Relaxed surfaces of PtO (P42/mmc)

Miller indices refer to the conventional cell with roughly a = 3.1 Å, c = 5.3 Å. A slab's termination, or an adsorbate's site, needn't be the most stable one. Unless it was free, the lattice is the bulk crystal's, which may come from another functional.

A (210) slab (32 O and 32 Pt atoms), relaxed in r2SCAN:
64
Lattice="6.9874 0 0 0 10.5517 0 0 0 25.3999" pbc="T T F"
O 0.182 1.279 7.311
Pt 2.169 1.434 7.486
O 6.948 6.68 7.513
Pt 5.985 10.393 8.135
Pt 5.88 5.245 8.192
O 4.164 1.33 8.48
Pt 0.37 2.917 8.499
O 4.296 4.005 8.551
O 4.297 6.536 8.614
Pt 0.38 8.163 8.593
O 4.376 9.282 8.625
Pt 2.957 5.268 9.33
Pt 3.023 10.533 9.435
Pt 4.889 2.647 9.821
O 1.432 3.987 9.942
Pt 4.899 7.892 9.92
O 1.501 6.557 9.984
O 1.494 9.245 10.009
O 1.529 1.203 10.123
Pt 0.1 5.287 10.706
Pt 0.112 10.528 10.758
O 5.617 1.294 11.304
Pt 2.112 2.637 11.306
O 5.612 3.953 11.305
Pt 2.144 7.882 11.315
O 5.622 6.571 11.367
O 5.602 9.232 11.354
Pt 4.228 5.262 12.042
Pt 4.217 10.543 12.022
O 2.793 1.312 12.689
Pt 6.288 2.634 12.669
O 2.778 3.992 12.688
O 2.812 6.56 12.712
Pt 6.289 7.918 12.73
O 2.797 9.239 12.711
Pt 1.373 0.008 13.378
Pt 1.362 5.29 13.358
O 6.975 1.319 14.046
O 6.956 3.981 14.032
Pt 3.446 2.67 14.085
O 6.966 6.599 14.095
Pt 3.478 7.915 14.094
O 6.961 9.257 14.096
Pt 5.478 0.024 14.642
Pt 5.49 5.265 14.694
O 4.061 9.349 15.277
O 4.096 1.306 15.391
O 4.089 3.995 15.416
Pt 0.691 2.659 15.48
O 4.158 6.565 15.457
Pt 0.7 7.905 15.579
Pt 2.567 0.019 15.965
Pt 2.633 5.284 16.07
O 1.214 1.27 16.775
Pt 5.21 2.389 16.807
O 1.293 4.016 16.786
O 1.294 6.547 16.849
Pt 5.22 7.635 16.901
O 1.425 9.222 16.92
Pt 6.698 5.307 17.207
Pt 6.593 0.159 17.265
O 5.63 3.871 17.886
Pt 3.421 9.118 17.914
O 5.408 9.272 18.088

A (210) slab (16 O and 16 Pt atoms), relaxed in r2SCAN with the first 12 atoms held:
32
Lattice="5.2759 0 0 0 6.9874 0 0 0 24.7011" pbc="T T F"
Pt 2.638 2.096 10.604
O 1.319 5.59 10.604
O 3.957 5.59 10.604
Pt 0 4.192 11.302
O 1.319 2.795 12.001
O 3.957 2.795 12.001
Pt 2.638 6.289 12.001
Pt 0 1.397 12.7
O 1.319 0 13.399
O 3.957 0 13.399
Pt 2.638 3.494 13.399
Pt 0 5.59 14.097
Pt 0 5.723 7.685
O 1.302 4.146 7.833
O 3.973 4.146 7.833
Pt 2.638 6.968 8.015
Pt 0 2.846 8.595
Pt 2.638 4.718 9.178
O 1.305 1.438 9.27
O 3.971 1.438 9.27
Pt 0 0.077 9.995
Pt 2.638 0.703 14.804
O 1.312 4.201 14.777
O 3.964 4.201 14.777
Pt 0 2.754 15.442
O 1.301 1.402 16.172
O 3.975 1.402 16.172
Pt 2.638 5.083 16.192
Pt 0 6.905 16.877
Pt 2.638 2.695 17.198
O 1.434 5.889 17.473
O 3.841 5.889 17.473

A (101) slab (12 O and 12 Pt atoms), relaxed in r2SCAN:
24
Lattice="3.1249 0 0 0 6.1319 0 0 0 29.0076" pbc="T T F"
O 0 3.37 7.162
Pt 0 1.505 7.745
Pt 1.562 4.457 7.836
O 0 5.652 8.45
O 0 1.774 9.879
Pt 1.562 2.906 10.516
Pt 0 5.984 10.46
O 0 4.057 11.154
O 0 0.202 12.495
Pt 1.562 1.337 13.17
Pt 0 4.411 13.16
O 0 2.479 13.836
O 0 4.769 15.171
Pt 0 2.837 15.848
Pt 1.562 5.911 15.838
O 0 0.914 16.512
O 0 3.192 17.853
Pt 0 1.264 18.548
Pt 1.562 4.342 18.492
O 0 5.474 19.128
O 0 1.596 20.558
Pt 1.562 2.791 21.172
Pt 0 5.743 21.263
O 0 3.878 21.846

A (211) slab (16 O and 16 Pt atoms), relaxed in r2SCAN:
32
Lattice="6.1319 0 0 -2.9469 6.2193 0 0 0 24.3517" pbc="T T F"
O -2.138 5.774 7.343
Pt 2.193 5.487 7.769
Pt 3.699 1.342 7.931
O 0.414 4.541 7.89
O 2.762 3.27 8.462
Pt -0.868 5.785 8.795
Pt 0.845 2.893 8.919
O -1.048 2.303 9.245
O 1.108 1.055 9.869
Pt 3.863 3.589 10.119
Pt 5.331 0.525 10.256
O 0.443 6.048 10.545
O 2.708 4.939 11.175
Pt 2.266 1.186 11.509
Pt 0.799 4.333 11.55
O -1.13 3.74 11.841
O 1.13 2.54 12.51
Pt -0.799 1.947 12.802
Pt -2.266 5.094 12.843
O 3.424 1.342 13.177
O 5.689 0.232 13.807
Pt 0.801 5.755 14.096
Pt 2.269 2.691 14.233
O -1.108 5.226 14.483
O 1.048 3.978 15.106
Pt -0.845 3.387 15.433
Pt 0.868 0.496 15.557
O 3.37 3.011 15.89
Pt 2.433 4.938 16.42
O -0.414 1.739 16.461
Pt 3.939 0.793 16.582
O 2.138 0.507 17.009

A (110) slab (28 O and 28 Pt atoms), relaxed in r2SCAN:
56
Lattice="5.2759 0 0 0 8.8384 0 0 0 29.6873" pbc="T T F"
O 3.956 0.004 7.511
O 1.319 4.423 7.511
Pt 2.445 0.727 8.416
Pt 5.09 3.686 8.419
Pt 2.831 5.146 8.416
Pt 0.186 8.106 8.419
O 1.302 2.164 9.356
O 3.941 2.255 9.359
O 3.974 6.584 9.356
O 1.335 6.674 9.359
Pt 5.255 1.182 10.468
Pt 2.616 3.237 10.467
Pt 0.021 5.601 10.468
Pt 2.66 7.656 10.467
O 1.32 0 11.564
O 3.958 0 11.576
O 1.318 4.419 11.576
O 3.956 4.419 11.564
Pt 2.636 1.091 12.649
Pt 5.273 3.328 12.65
Pt 2.64 5.51 12.649
Pt 0.003 7.747 12.65
O 1.318 2.211 13.748
O 3.956 2.209 13.748
O 1.32 6.628 13.748
O 3.958 6.63 13.748
Pt 0 1.105 14.844
Pt 2.638 3.314 14.844
Pt 0 5.524 14.844
Pt 2.638 7.734 14.844
O 1.32 0.001 15.939
O 1.318 4.418 15.939
O 3.956 4.42 15.939
O 3.958 8.837 15.939
Pt 2.64 1.119 17.038
Pt 5.273 3.301 17.038
Pt 2.636 5.538 17.038
Pt 0.003 7.72 17.038
O 1.318 2.209 18.111
O 3.956 2.21 18.123
O 1.32 6.629 18.123
O 3.958 6.629 18.111
Pt 0.021 1.028 19.219
Pt 2.616 3.392 19.22
Pt 5.255 5.447 19.219
Pt 2.66 7.811 19.22
O 3.974 0.045 20.331
O 3.941 4.374 20.328
O 1.302 4.465 20.331
O 1.335 8.793 20.328
Pt 2.831 1.483 21.272
Pt 5.09 2.943 21.268
Pt 2.445 5.902 21.272
Pt 0.186 7.362 21.268
O 1.319 2.206 22.177
O 3.956 6.625 22.177
